Relaxed structures from a DFT study of Se on Si's site at the triple Shockley stacking fault (5,3) on (0001) in SiC (P63mc); 4H polytype

They can include metastable forms, forms that only their symmetry keeps from distorting, and reference structures, such as a clean host or a free molecule. Many lattices were held, and may come from another functional. Learned potentials proposed many of the starting structures, and made any amorphous part.

A periodic cell with the fault and a point defect at one site (144 C, 1 Se and 143 Si atoms), relaxed in r2SCAN:
288
Lattice="9.2277 -5.3276 0 0 10.6552 0 -1.538 -0.8879 30.1988" pbc="T T T"
Si 4.617 -2.664 0.005
Si 3.12 0.027 0.005
Si 6.155 -0.005 0.003
Si 7.687 2.629 0.011
Si 4.614 2.664 0.006
Si 3.075 5.322 0.003
Si 6.111 5.355 0.005
Si 1.543 7.956 0.011
Se 0.001 10.108 0.181
C 4.618 -2.664 1.902
C 7.688 -2.659 1.896
C 3.076 0.001 1.901
C 6.15 -0.001 1.901
C 1.542 2.669 1.896
C 4.613 2.664 1.903
C 7.679 2.658 1.907
C 0.002 5.329 1.895
C 3.08 5.327 1.901
C 6.155 5.329 1.901
C 1.552 7.986 1.907
C 0.002 0.001 2.041
Si 6.158 -3.546 2.526
Si 4.62 -0.891 2.527
Si 7.691 -0.885 2.521
Si 0.002 1.821 2.528
Si 3.073 1.782 2.526
Si 6.143 1.769 2.532
Si 1.54 4.443 2.521
Si 4.611 4.437 2.527
Si 0.002 7.102 2.523
Si 3.088 7.097 2.531
Si 1.578 -0.913 2.577
Si 7.653 4.414 2.577
C 6.154 -3.552 4.415
C 1.547 -0.892 4.442
C 4.615 -0.889 4.416
C 7.692 -0.887 4.412
C 0.002 1.779 4.419
C 3.076 1.776 4.415
C 6.149 1.774 4.42
C 1.539 4.441 4.412
C 4.615 4.439 4.416
C 7.683 4.436 4.442
C 0.001 7.104 4.413
C 3.081 7.102 4.419
Si 6.155 -1.775 5.046
Si 4.613 0.886 5.049
Si 7.69 0.887 5.047
Si 0.001 3.556 5.049
Si 3.075 3.553 5.046
Si 1.54 6.215 5.047
Si 4.617 6.214 5.049
Si 7.69 -4.434 5.053
Si 3.087 -1.782 5.061
Si 1.541 0.893 5.053
Si 6.143 3.546 5.061
Si 0.001 8.873 5.058
C 7.691 -4.439 6.943
C 3.079 -1.778 6.947
C 6.153 -1.776 6.939
C 1.538 0.889 6.943
C 4.613 0.887 6.941
C 7.69 0.888 6.94
C 6.149 3.55 6.947
C 0.001 3.553 6.941
C 3.076 3.552 6.94
C 1.539 6.216 6.939
C 4.616 6.214 6.941
C 0.001 8.878 6.945
Si 6.152 -3.551 7.567
Si 1.54 -0.888 7.568
Si 4.616 -0.888 7.568
Si 7.69 -0.887 7.565
Si 0.001 1.778 7.567
Si 3.076 1.776 7.567
Si 6.151 1.774 7.568
Si 1.538 4.44 7.566
Si 4.612 4.439 7.568
Si 7.689 4.44 7.568
Si 0.001 7.102 7.567
Si 3.077 7.101 7.568
C 6.152 -3.551 9.452
C 1.538 -0.887 9.452
C 4.615 -0.888 9.453
C 7.69 -0.887 9.451
C 0 1.777 9.452
C 3.076 1.776 9.452
C 6.152 1.775 9.453
C 1.538 4.44 9.451
C 4.613 4.44 9.453
C 7.69 4.44 9.452
C 0 7.103 9.452
C 3.076 7.103 9.453
Si 4.614 -2.663 10.079
Si 7.69 -2.663 10.079
Si 0 0.001 10.079
Si 3.077 0.001 10.079
Si 6.152 0 10.08
Si 1.538 2.665 10.079
Si 4.614 2.664 10.079
Si 7.69 2.664 10.079
Si 0 5.328 10.079
Si 3.076 5.328 10.08
Si 6.151 5.328 10.079
Si 1.538 7.992 10.079
C 4.614 -2.663 11.965
C 7.69 -2.663 11.965
C 0 0.001 11.965
C 3.076 0.001 11.965
C 6.152 0.001 11.965
C 1.538 2.665 11.965
C 4.614 2.665 11.965
C 7.69 2.665 11.964
C 0 5.328 11.965
C 3.076 5.328 11.965
C 6.152 5.329 11.965
C 1.538 7.992 11.964
Si 7.689 -4.438 12.591
Si 3.076 -1.775 12.591
Si 6.152 -1.775 12.591
Si 1.538 0.889 12.591
Si 4.614 0.889 12.591
Si 7.69 0.889 12.591
Si 0 3.553 12.591
Si 3.076 3.553 12.591
Si 6.152 3.553 12.591
Si 1.538 6.217 12.591
Si 4.614 6.216 12.591
Si 0 8.88 12.591
C 7.69 -4.438 14.477
C 3.076 -1.774 14.477
C 6.152 -1.774 14.477
C 1.538 0.89 14.477
C 4.614 0.89 14.477
C 7.69 0.89 14.477
C 0 3.554 14.477
C 3.076 3.553 14.477
C 6.152 3.554 14.477
C 1.538 6.217 14.477
C 4.614 6.217 14.477
C 0 8.881 14.477
Si 6.152 -3.55 15.103
Si 1.538 -0.886 15.103
Si 4.614 -0.886 15.103
Si 7.69 -0.886 15.103
Si 0 1.778 15.103
Si 3.076 1.778 15.103
Si 6.152 1.778 15.103
Si 1.538 4.442 15.103
Si 4.614 4.441 15.103
Si 7.69 4.441 15.103
Si 0 7.105 15.103
Si 3.076 7.105 15.103
C 6.152 -3.549 16.988
C 1.538 -0.886 16.988
C 4.614 -0.885 16.988
C 7.69 -0.885 16.988
C 0 1.778 16.988
C 3.076 1.778 16.988
C 6.152 1.778 16.988
C 1.538 4.442 16.988
C 4.614 4.442 16.988
C 7.69 4.442 16.988
C 0 7.106 16.988
C 3.076 7.106 16.988
Si 4.614 -2.661 17.618
Si 7.69 -2.661 17.619
Si 0 0.002 17.619
Si 3.076 0.003 17.619
Si 6.152 0.003 17.619
Si 1.538 2.666 17.619
Si 4.614 2.666 17.619
Si 7.69 2.666 17.619
Si 0 5.33 17.619
Si 3.076 5.33 17.619
Si 6.152 5.33 17.619
Si 1.538 7.994 17.619
C 4.614 -2.661 19.508
C 7.69 -2.661 19.51
C 0 0.003 19.51
C 3.076 0.003 19.509
C 6.152 0.003 19.509
C 1.538 2.667 19.509
C 4.614 2.667 19.51
C 7.69 2.667 19.51
C 0 5.331 19.509
C 3.076 5.331 19.509
C 6.152 5.331 19.509
C 1.538 7.994 19.51
Si 6.151 -3.548 20.134
Si 1.538 -0.885 20.134
Si 4.613 -0.885 20.133
Si 7.69 -0.885 20.134
Si 0 1.779 20.134
Si 3.076 1.779 20.134
Si 6.152 1.779 20.135
Si 1.538 4.443 20.133
Si 4.614 4.443 20.134
Si 7.69 4.443 20.134
Si 0 7.106 20.135
Si 3.076 7.106 20.134
C 6.151 -3.548 22.018
C 1.537 -0.885 22.019
C 4.613 -0.886 22.017
C 7.689 -0.885 22.019
C 0 1.779 22.018
C 3.075 1.779 22.018
C 6.151 1.778 22.02
C 1.538 4.442 22.017
C 4.613 4.442 22.019
C 7.689 4.442 22.019
C 0 7.106 22.02
C 3.075 7.106 22.018
Si 7.689 -4.435 22.644
Si 3.076 -1.773 22.645
Si 6.15 -1.773 22.645
Si 1.538 0.891 22.646
Si 4.613 0.889 22.644
Si 7.689 0.89 22.647
Si 0.001 3.555 22.645
Si 3.075 3.555 22.645
Si 6.151 3.555 22.646
Si 1.538 6.217 22.644
Si 4.613 6.219 22.646
Si 0 8.882 22.646
C 7.69 -4.432 24.526
C 3.078 -1.773 24.53
C 6.15 -1.771 24.529
C 1.539 0.892 24.531
C 4.612 0.888 24.529
C 7.69 0.891 24.533
C 0.002 3.556 24.529
C 3.074 3.555 24.53
C 6.151 3.556 24.533
C 1.54 6.216 24.529
C 4.613 6.22 24.531
C 0.002 8.884 24.533
Si 4.616 -2.66 25.165
Si 7.69 -2.656 25.162
Si -0.002 0.01 25.16
Si 3.074 0.002 25.164
Si 6.15 0.002 25.164
Si 1.537 2.667 25.165
Si 4.609 2.663 25.156
Si 7.69 2.667 25.159
Si 0.002 5.33 25.164
Si 3.078 5.33 25.164
Si 6.154 5.338 25.16
Si 1.543 7.99 25.156
C 7.691 -2.653 27.042
C -0.002 0.012 27.05
C 4.604 2.658 27.046
C 6.155 5.34 27.05
C 1.549 7.986 27.046
C 4.617 -2.661 27.058
C 3.074 0 27.057
C 6.149 0.004 27.055
C 1.537 2.666 27.058
C 7.69 2.67 27.059
C 0.004 5.332 27.055
C 3.079 5.328 27.057
Si 6.137 3.566 27.628
Si 0.016 8.893 27.628
Si 7.69 -4.427 27.711
Si 3.08 -1.775 27.681
Si 6.157 -1.774 27.685
Si 1.536 0.891 27.685
Si 4.612 0.884 27.685
Si 7.69 0.883 27.678
Si -0.004 3.554 27.685
Si 3.073 3.552 27.682
Si 1.542 6.212 27.685
Si 4.617 6.218 27.685
C 7.691 -4.351 29.541
C 6.002 3.496 29.495
C 0.152 8.824 29.495
C 3.086 -1.78 29.572
C 6.144 -1.767 29.573
C 1.538 0.898 29.574
C 4.6 0.873 29.574
C 7.691 0.871 29.558
C 3.068 3.547 29.572
C 0.011 3.561 29.572
C 1.554 6.2 29.574
C 4.616 6.225 29.574
Si 6.178 -3.557 30.188
Si -0.024 1.771 30.188
Si -1.537 4.428 30.192
